Relaxed structures: Pm-3m LuMg(110) on P63mc AlN(11-20)

4 cells of LuMg(110) on 3 of AlN(11-20), with [1-10] along [1-100]; the film is strained by +2.4% and +0.5% in the plane and −0.3% along its normal. The learned potential PET-MAD placed the film on the substrate, for up to three pairs of terminations. DFT then relaxed up to 6 Å on each side of the interface, with the rest of the substrate held and the rest of the film rigid, and the same atoms of each slab alone.

The interface (72 Al, 20 Lu, 20 Mg and 72 N atoms), relaxed in r2SCAN+rVV10:
184
Lattice="0 5.3721 0 -14.9154 0 0 0 0 43.2" pbc="T T F"
N -11.808 0.896 6.883
N -6.837 0.896 6.883
N -1.865 0.896 6.883
N -14.293 4.478 6.884
N -9.321 4.478 6.884
N -4.349 4.478 6.884
Al -10.046 0.734 7.054
Al -5.074 0.734 7.054
Al -0.102 0.734 7.054
Al -12.53 4.64 7.051
Al -7.559 4.64 7.051
Al -2.587 4.64 7.051
N -14.324 1.79 8.403
Al -12.428 1.804 8.366
N -9.353 1.79 8.403
Al -7.456 1.804 8.366
N -4.381 1.79 8.403
Al -2.484 1.804 8.366
N -11.838 3.582 8.401
Al -9.943 3.568 8.365
N -6.867 3.582 8.401
Al -4.971 3.568 8.365
N -1.895 3.582 8.401
Al 0.001 3.568 8.365
N -11.853 0.905 9.959
Al -9.953 0.891 9.978
N -6.881 0.905 9.959
Al -4.981 0.891 9.978
N -1.909 0.905 9.959
Al -0.009 0.891 9.978
N -14.338 4.468 9.958
Al -12.438 4.482 9.977
N -9.366 4.468 9.958
Al -7.466 4.482 9.977
N -4.395 4.468 9.958
Al -2.494 4.482 9.977
N -14.333 1.79 11.511
Al -12.438 1.794 11.513
N -9.361 1.79 11.511
Al -7.466 1.794 11.513
N -4.39 1.79 11.511
Al -2.494 1.794 11.513
N -11.848 3.582 11.51
Al -9.952 3.579 11.513
N -6.876 3.582 11.51
Al -4.98 3.579 11.513
N -1.904 3.582 11.51
Al -0.009 3.579 11.513
N -11.849 0.895 13.059
Al -9.952 0.895 13.059
N -6.878 0.895 13.059
Al -4.98 0.895 13.059
N -1.906 0.895 13.059
Al -0.008 0.895 13.059
N -14.335 4.477 13.059
Al -12.438 4.477 13.059
N -9.364 4.477 13.059
Al -7.466 4.477 13.059
N -4.392 4.477 13.059
Al -2.494 4.477 13.059
N -14.335 1.791 14.61
Al -12.438 1.791 14.61
N -9.364 1.791 14.61
Al -7.466 1.791 14.61
N -4.392 1.791 14.61
Al -2.494 1.791 14.61
N -11.849 3.581 14.61
Al -9.952 3.581 14.61
N -6.878 3.581 14.61
Al -4.98 3.581 14.61
N -1.906 3.581 14.61
Al -0.008 3.581 14.61
N -11.849 0.895 16.161
Al -9.952 0.895 16.161
N -6.878 0.895 16.161
Al -4.98 0.895 16.161
N -1.906 0.895 16.161
Al -0.008 0.895 16.161
N -14.335 4.477 16.161
Al -12.438 4.477 16.161
N -9.364 4.477 16.161
Al -7.466 4.477 16.161
N -4.392 4.477 16.161
Al -2.494 4.477 16.161
N -14.335 1.791 17.712
Al -12.438 1.791 17.712
N -9.364 1.791 17.712
Al -7.466 1.791 17.712
N -4.392 1.791 17.712
Al -2.494 1.791 17.712
N -11.849 3.581 17.712
Al -9.952 3.581 17.712
N -6.878 3.581 17.712
Al -4.98 3.581 17.712
N -1.906 3.581 17.712
Al -0.008 3.581 17.712
N -11.845 0.873 19.251
Al -9.946 0.888 19.275
N -6.877 0.904 19.262
Al -4.979 0.914 19.259
N -1.897 0.902 19.266
Al -0.002 0.89 19.273
N -14.334 4.468 19.262
Al -12.437 4.458 19.259
N -9.355 4.47 19.266
Al -7.459 4.482 19.273
N -4.387 4.499 19.251
Al -2.489 4.484 19.275
Al -12.426 1.741 20.807
N -14.329 1.77 20.846
N -9.357 1.777 20.844
Al -7.464 1.807 20.806
N -4.383 1.846 20.779
Al -2.491 1.806 20.809
N -11.84 3.526 20.779
Al -9.949 3.566 20.809
N -6.871 3.602 20.846
Al -4.968 3.631 20.807
N -1.899 3.595 20.844
Al -0.006 3.565 20.806
N -11.806 0.774 22.323
N -6.849 0.9 22.331
Al -4.96 0.998 22.345
Al -12.417 4.373 22.345
N -14.307 4.472 22.331
N -4.349 4.597 22.323
Al -9.904 0.885 22.44
N -1.911 0.915 22.369
Al -0.031 0.879 22.415
N -9.369 4.457 22.369
Al -7.488 4.493 22.414
Al -2.447 4.487 22.44
Al -12.498 1.593 23.809
N -4.429 2.023 23.814
N -11.886 3.348 23.814
Al -5.04 3.778 23.809
Al -7.333 1.81 23.871
Al -2.553 1.868 23.868
Al -10.01 3.504 23.869
Al -14.792 3.562 23.871
N -14.364 1.707 24.012
N -9.261 1.772 24.02
N -1.804 3.6 24.019
N -6.905 3.665 24.01
Mg -10.098 0.356 25.685
Mg -2.635 5.012 25.681
Mg -14.103 0.267 25.782
Mg -6.651 5.102 25.78
Lu -4.661 2.075 25.999
Lu -12.118 3.29 25.999
Lu -0.979 2.605 26.188
Lu -8.438 2.761 26.188
Lu -12.07 0.187 28.53
Lu -4.612 5.167 28.523
Lu -8.375 0.021 28.585
Lu -0.915 5.336 28.584
Mg -6.478 2.616 28.676
Mg -2.823 2.57 28.685
Mg -13.935 2.739 28.675
Mg -10.281 2.785 28.685
Lu -12.101 2.681 31.242
Lu -8.373 2.681 31.242
Lu -4.644 2.681 31.242
Lu -0.915 2.681 31.242
Mg -13.966 5.367 31.242
Mg -10.237 5.367 31.242
Mg -6.508 5.367 31.242
Mg -2.779 5.367 31.242
Mg -13.958 2.683 33.771
Mg -10.229 2.683 33.771
Mg -6.5 2.683 33.771
Mg -2.772 2.683 33.771
Lu -12.103 5.366 33.867
Lu -8.374 5.366 33.867
Lu -4.645 5.366 33.867
Lu -0.917 5.366 33.867
Lu -12.101 2.679 36.25
Lu -8.372 2.679 36.25
Lu -4.643 2.679 36.25
Lu -0.914 2.679 36.25
Mg -13.966 5.367 36.452
Mg -10.237 5.367 36.452
Mg -6.508 5.367 36.452
Mg -2.779 5.367 36.452

The strained slab of Pm-3m LuMg(110) alone (20 Lu and 20 Mg atoms), relaxed in r2SCAN+rVV10:
40
Lattice="0 5.3721 0 -14.9154 0 0 0 0 24" pbc="T T F"
Mg -14.033 5.356 6.673
Mg -10.304 5.356 6.672
Mg -6.575 5.357 6.672
Mg -2.846 5.356 6.671
Lu -12.168 2.67 6.964
Lu -8.44 2.671 6.964
Lu -4.71 2.671 6.964
Lu -0.983 2.67 6.964
Lu -12.168 5.358 9.321
Lu -8.44 5.358 9.321
Lu -4.71 5.358 9.32
Lu -0.983 5.358 9.32
Mg -14.033 2.673 9.48
Mg -10.304 2.672 9.481
Mg -6.575 2.672 9.48
Mg -2.847 2.673 9.481
Lu -12.169 2.671 12.02
Lu -8.44 2.671 12.02
Lu -4.711 2.671 12.02
Lu -0.982 2.671 12.02
Mg -14.033 5.357 12.02
Mg -10.304 5.357 12.02
Mg -6.575 5.357 12.02
Mg -2.846 5.357 12.02
Mg -14.025 2.674 14.549
Mg -10.297 2.674 14.549
Mg -6.568 2.674 14.549
Mg -2.839 2.674 14.549
Lu -12.17 5.357 14.645
Lu -8.442 5.357 14.645
Lu -4.713 5.357 14.645
Lu -0.984 5.357 14.645
Lu -12.168 2.67 17.028
Lu -8.439 2.67 17.028
Lu -4.71 2.67 17.028
Lu -0.982 2.67 17.028
Mg -14.033 5.357 17.231
Mg -10.304 5.357 17.231
Mg -6.575 5.357 17.231
Mg -2.847 5.357 17.231
